Relaxed surfaces of LiCa3Ni8O16 (Pm)

Miller indices refer to the conventional cell with roughly a = 8.8 Å, b = 2.9 Å, c = 10.2 Å, beta = 90.1°. A slab's termination, or an adsorbate's site, needn't be the most stable one. Unless it was free, the lattice is the bulk crystal's, which may come from another functional.

A (100) slab (6 Ca, 2 Li, 16 Ni and 32 O atoms, net moment 14 μB), relaxed in r2SCAN with the first 28 atoms held:
56
Lattice="2.9045 0 0 0 10.3473 0 0 0 32.5198" pbc="T T F"
Ca 1.452 3.537 11.919
O 0 1.639 12.227
O 0 4.934 13.101
Ni 1.452 6.205 13.372
O 1.452 9.489 13.381
Ni 1.452 1.139 13.505
O 0 7.349 13.828
O 1.452 3.034 14.35
Ni 0 9.116 14.601
O 0 0.714 14.76
Ni 0 4.188 14.842
O 1.452 5.383 15.15
O 1.452 8.709 15.806
Li 0 6.869 16.204
Ca 1.452 1.647 16.316
O 0 3.541 16.628
O 0 0.243 17.461
O 1.452 5.997 17.686
Ni 1.452 9.292 17.687
Ni 1.452 4.049 17.891
O 0 8.146 18.191
O 1.452 2.21 18.71
Ni 0 6.376 18.862
Ni 0 1.041 19.201
O 0 4.486 19.151
O 1.452 10.154 19.506
O 1.452 6.79 20.142
Ca 0 8.662 20.572
Ca 1.452 1.669 7.672
O 0 3.395 7.928
O 0 0.023 8.196
O 1.452 5.875 8.814
Ni 1.452 9.185 8.847
Ni 1.452 3.978 9.096
O 0 8.088 9.366
O 1.452 2.19 9.873
Ni 0 6.322 9.953
O 0 4.457 10.308
Ni 0 1.005 10.357
O 1.452 10.109 10.597
O 1.452 6.745 11.23
Ca 0 8.63 11.726
Ca 1.452 3.521 20.763
O 0 1.636 21.262
O 0 4.988 21.836
Ni 1.452 6.208 22.145
O 1.452 9.626 22.192
Ni 1.452 1.187 22.546
O 0 7.391 22.568
O 1.452 2.999 23.16
Ni 0 9.147 23.363
Ni 0 4.131 23.605
O 0 0.697 23.669
O 1.452 5.355 24.045
O 1.452 8.646 24.432
Li 0 6.819 24.465

A (30-2) slab (15 Ca, 5 Li, 40 Ni and 80 O atoms, net moment 39.6 μB), relaxed in r2SCAN with the first 50 atoms held:
140
Lattice="2.9045 0 0 0 35.6397 0 0 0 27.8164" pbc="T T F"
O 0 34.168 11.614
O 1.452 20.029 11.803
O 0 6.501 11.968
O 1.452 4.139 12.146
O 1.452 16.741 12.097
O 0 22.59 12.056
O 1.452 29.539 12.067
O 0 1.807 12.52
O 1.452 8.583 12.636
O 0 14.704 12.623
O 0 27.079 12.699
O 1.452 24.81 12.846
O 0 11.324 12.868
O 1.452 32.778 13.176
Ni 0 16.49 13.307
Ca 0 30.954 13.366
Ni 0 7.656 13.513
Ca 1.452 13.126 13.538
Ni 0 34.002 13.521
O 0 18.36 13.599
Ni 1.452 28.05 13.562
Ni 1.452 10.258 13.731
Ni 1.452 19.605 13.726
O 1.452 35.261 13.672
Li 0 4.91 13.796
Ni 0 25.57 13.844
Ni 1.452 1.625 13.869
Ca 1.452 22.633 13.87
O 0 20.846 14.171
O 1.452 6.707 14.359
O 0 28.819 14.524
O 0 9.268 14.613
O 1.452 16.217 14.624
O 1.452 3.419 14.653
O 1.452 26.456 14.703
O 0 24.125 15.077
O 0 1.382 15.18
O 1.452 30.901 15.193
O 0 13.757 15.256
O 1.452 11.488 15.402
O 0 33.642 15.424
O 1.452 19.456 15.733
Ni 0 3.168 15.864
Ca 0 17.632 15.923
Ni 1.452 14.728 16.119
Ni 0 20.68 16.078
Ni 0 29.974 16.07
Ca 1.452 35.444 16.095
O 0 5.038 16.155
O 1.452 21.939 16.229
O 0 17.784 7.317
O 0 5.957 7.417
Ni 1.452 18.866 7.822
O 0 2.603 7.893
O 1.452 15.651 7.857
O 1.452 23.925 7.876
O 0 20.031 8.062
Ca 1.452 4.426 8.197
Ni 0 25.09 8.324
Ni 0 7.38 8.383
O 0 9.274 8.394
Ca 0 22.216 8.352
Ni 1.452 10.52 8.53
O 1.452 26.307 8.457
Ni 1.452 1.609 8.612
O 0 11.863 8.588
Ni 0 16.533 8.657
Ni 0 34.288 8.722
Ca 1.452 13.633 8.785
Ni 1.452 28.166 8.856
Li 0 31.563 9.108
O 1.452 33.154 9.105
O 0 0.389 9.295
O 1.452 17.553 9.421
O 1.452 30.031 9.37
O 1.452 7.249 9.695
O 0 15.142 10.011
O 1.452 21.81 10.039
O 0 4.781 10.114
O 0 27.961 10.107
O 0 24.569 10.324
O 1.452 2.477 10.37
O 1.452 10.528 10.52
Ni 0 29.764 10.728
Ca 0 8.741 10.859
Ni 0 11.744 10.886
Ni 1.452 5.729 11.017
O 1.452 13.012 11.037
Ni 0 20.944 11.015
Ca 1.452 26.365 11.004
Li 0 17.958 11.085
O 0 31.618 11.054
Ni 1.452 23.526 11.159
Ni 1.452 32.875 11.189
Ca 1.452 0.322 11.29
Ni 0 3.258 11.286
Ni 1.452 14.952 11.326
Ni 1.452 6.268 16.273
Li 0 27.16 16.348
Ni 1.452 32.558 16.322
Ca 1.452 9.226 16.402
Ni 0 12.202 16.366
Ni 1.452 23.932 16.436
O 0 7.463 16.805
O 1.452 29.052 16.871
O 0 15.534 17.098
O 1.452 25.696 17.136
O 1.452 2.88 17.235
O 0 31.527 17.201
O 1.452 13.014 17.407
O 0 10.741 17.507
O 0 0.46 17.786
O 1.452 17.672 17.815
O 0 23.673 17.834
O 1.452 33.823 17.865
Ni 0 25.489 18.384
O 0 27.364 18.433
Ni 1.452 1.383 18.615
Ca 0 4.275 18.573
Ni 0 16.69 18.606
Ca 1.452 22.147 18.596
O 1.452 6.312 18.773
Ni 0 7.671 18.801
Ni 1.452 10.779 18.788
O 1.452 12.733 18.836
O 0 20.365 18.774
Ni 1.452 28.5 18.797
Ni 0 34.532 18.876
O 1.452 8.896 18.983
Li 0 14.226 18.989
Ca 1.452 31.497 19.098
Ni 1.452 19.134 19.208
O 1.452 15.751 19.342
O 0 29.6 19.351
O 0 2.185 19.455
O 1.452 25.205 19.5
O 1.452 35.437 19.709
O 1.452 5.41 19.895
O 0 18.117 19.858
O 0 33.081 19.916

A (302) slab (15 Ca, 5 Li, 40 Ni and 80 O atoms, net moment 38.2 μB), relaxed in r2SCAN with the first 42 atoms held:
140
Lattice="2.9045 0 0 0 35.7405 0 0 0 27.4522" pbc="T T F"
O 0 30.56 11.746
O 1.452 8.907 11.859
O 0 22.495 12.043
O 0 6.414 12.132
O 1.452 24.889 12.197
O 1.452 35.178 12.239
O 1.452 12.289 12.294
O 0 27.262 12.609
O 0 14.337 12.719
O 1.452 20.375 12.662
O 0 1.889 12.752
O 1.452 4.217 12.87
O 0 17.718 12.952
O 1.452 31.96 13.308
Ni 0 12.566 13.539
Ni 0 21.285 13.499
Li 0 33.772 13.492
Ni 1.452 0.871 13.589
Ca 1.452 15.916 13.613
Ni 0 30.769 13.628
O 0 10.647 13.738
Ni 1.452 18.781 13.8
O 1.452 29.522 13.768
Ni 0 3.441 13.873
Ni 1.452 9.427 13.904
Ca 0 24.116 13.86
Ca 1.452 6.39 13.955
Ni 1.452 27.457 13.967
O 0 8.188 14.295
O 1.452 22.276 14.409
O 0 0.123 14.592
O 1.452 2.517 14.747
O 0 19.782 14.681
O 1.452 12.806 14.788
O 1.452 25.657 14.843
O 0 4.89 15.158
O 1.452 33.744 15.211
O 0 15.258 15.301
O 0 27.705 15.269
O 1.452 17.585 15.419
O 0 31.086 15.501
O 1.452 9.588 15.857
O 1.452 29.141 7.43
O 0 10.986 7.733
O 0 23.131 7.679
O 0 0.082 7.843
O 1.452 13.376 7.913
O 1.452 4.828 8.04
O 0 26.692 8.038
Ni 0 30.185 8.029
Ni 0 3.686 8.429
Ca 1.452 24.754 8.353
O 1.452 31.443 8.367
O 0 19.814 8.465
O 1.452 2.502 8.626
Ni 1.452 10.103 8.58
Ni 0 21.695 8.646
Ca 0 33.235 8.624
O 0 17.292 8.736
Ni 1.452 18.622 8.675
Ni 1.452 27.709 8.729
Li 0 6.098 8.809
Ni 0 12.574 8.791
Ni 1.452 0.601 8.904
Ca 1.452 15.471 8.881
O 0 9.246 9.443
O 0 28.74 9.495
O 1.452 11.722 9.703
O 1.452 34.646 9.665
O 1.452 21.768 9.89
O 0 14.028 10.039
O 0 0.963 10.13
O 1.452 6.929 10.058
O 0 24.256 10.172
O 1.452 26.604 10.321
O 0 4.364 10.433
O 1.452 18.612 10.64
Ni 0 7.932 10.899
Ca 1.452 2.558 11.046
Ni 0 17.42 10.985
Li 0 20.31 11.032
O 0 32.922 10.985
Ni 0 34.906 10.995
O 1.452 16.166 11.125
Ni 1.452 23.27 11.072
Ni 1.452 5.408 11.276
Ca 0 10.752 11.325
Ni 0 25.824 11.299
Ni 1.452 14.123 11.414
Ca 1.452 28.732 11.416
Ni 1.452 31.795 11.371
Li 0 11.325 16.018
Ni 0 34.657 16.046
Ni 1.452 14.213 16.135
Ni 0 25.936 16.085
Ni 0 8.405 16.223
Ca 1.452 29.287 16.164
Ca 0 1.774 16.43
Ni 0 16.788 16.421
O 0 24.022 16.395
Ni 1.452 32.142 16.365
Ni 1.452 5.132 16.531
O 1.452 7.206 16.518
Ca 1.452 19.788 16.506
Ni 1.452 22.8 16.572
O 0 21.568 16.812
O 0 13.403 17.042
O 1.452 35.626 16.952
O 1.452 15.84 17.297
O 1.452 26.127 17.331
O 0 33.187 17.261
O 1.452 3.324 17.381
O 0 18.273 17.654
O 0 28.478 17.801
O 0 5.399 17.911
O 1.452 11.33 17.86
Li 0 24.78 18.44
O 1.452 31.026 18.396
Ni 0 3.667 18.617
Ni 0 12.329 18.574
O 1.452 22.828 18.633
Ni 1.452 27.507 18.629
Ca 1.452 6.858 18.823
Ni 0 21.573 18.791
O 0 1.735 18.853
Ca 1.452 33.462 18.916
O 0 8.675 18.998
Ni 1.452 18.355 19.002
O 1.452 20.345 18.956
Ni 1.452 0.542 19.067
Ca 0 15.245 19.113
Ni 0 29.977 19.074
Ni 1.452 9.924 19.317
O 1.452 13.34 19.289
O 0 26.633 19.397
O 0 35.086 19.509
O 1.452 4.107 19.699
O 1.452 29.012 19.816
O 0 10.98 19.9
O 1.452 16.83 19.887

A (10-1) slab (12 Ca, 4 Li, 32 Ni and 64 O atoms, net moment 28.1 μB), relaxed in r2SCAN with the first 42 atoms held:
112
Lattice="5.8089 0 0 0 13.5652 0 0 0 28.4542" pbc="T T F"
Ni 0 2.675 11.999
Ni 2.904 2.675 11.999
Ni 1.452 5.164 12.19
Ni 4.357 5.164 12.19
Ca 0 8.053 12.544
Ca 2.904 8.053 12.544
O 1.452 9.88 12.702
O 4.357 9.88 12.702
O 0 1.024 12.937
O 2.904 1.024 12.937
O 1.452 3.384 13.009
O 4.357 3.384 13.009
O 0 5.738 13.279
O 2.904 5.738 13.279
Ni 0 11.017 13.271
Ni 2.904 11.017 13.271
O 1.452 12.225 13.657
O 4.357 12.225 13.657
Ni 1.452 0.59 14.227
Ni 4.357 0.59 14.227
O 1.452 7.656 14.328
O 4.357 7.656 14.328
Li 0 3.83 14.775
Li 2.904 3.83 14.775
Ni 0 6.58 15.015
Ni 2.904 6.58 15.015
O 0 10.304 15.072
O 2.904 10.304 15.072
O 1.452 2.205 15.336
O 4.357 2.205 15.336
O 0 0.105 15.469
O 2.904 0.105 15.469
O 1.452 5.489 15.667
O 4.357 5.489 15.667
Ni 1.452 9.095 15.719
Ni 4.357 9.095 15.719
Ca 1.452 11.948 16.07
Ca 4.357 11.948 16.07
O 0 7.956 16.398
O 2.904 7.956 16.398
Ni 0 1.729 16.477
Ni 2.904 1.729 16.477
Ni 4.357 6.379 7.68
O 4.357 13.337 7.673
O 1.452 13.354 7.685
Ni 0 12.332 8.335
Ni 2.904 12.332 8.335
O 0.003 2.33 8.531
O 2.902 2.33 8.531
O 4.357 8.041 8.528
Li 0.027 9.561 8.536
Li 2.877 9.561 8.536
O 2.954 5.725 8.656
O 5.76 5.725 8.656
O 1.452 7.968 8.655
O 1.452 11.146 8.829
O 4.357 11.15 8.839
Ni 4.357 1.217 9.044
Ni 1.452 1.231 9.064
Ca 1.452 4.17 9.189
Ca 4.357 4.021 9.4
O 0 0.178 9.729
O 2.905 0.178 9.729
Ni 0.038 7.374 9.71
Ni 2.867 7.374 9.71
O 0.02 9.174 10.437
O 2.884 9.174 10.437
Ni 1.452 10.387 10.766
Ni 4.357 10.389 10.758
O 1.452 2.119 10.89
O 4.357 2.108 10.906
O 1.452 6.828 11.043
O 4.357 6.884 10.96
O 0.018 4.372 11.158
O 2.887 4.372 11.158
O 0.016 11.539 11.397
O 2.888 11.539 11.397
Ca 4.357 13.345 11.507
Ca 1.452 13.359 11.511
O 2.911 3.478 17.189
O 5.802 3.478 17.189
Ni 1.452 4.678 17.509
Ni 4.357 4.696 17.485
O 4.357 10.032 17.58
O 1.452 10.052 17.555
O 1.452 1.224 17.729
O 4.357 1.206 17.754
O 2.907 12.296 17.901
O 5.807 12.296 17.901
Ca 1.452 7.581 18.086
O 2.918 5.765 18.16
O 5.796 5.765 18.16
Ca 4.357 7.705 18.431
Ni 0.014 10.579 18.704
Ni 2.891 10.579 18.704
Ni 1.452 13.084 18.889
Ni 4.357 13.079 18.882
Ca 0.003 2.386 19.263
Ca 2.902 2.386 19.263
O 0.054 8.928 19.535
O 2.85 8.928 19.535
O 1.452 11.252 19.704
O 4.357 11.292 19.692
O 2.908 0.206 19.847
O 5.805 0.206 19.847
O 4.357 4.034 19.844
O 1.452 4.085 19.804
Ni 2.923 5.327 20.089
Ni 5.791 5.327 20.089
O 4.357 6.388 20.471
O 1.452 6.528 20.502
Ni 1.452 8.422 20.617
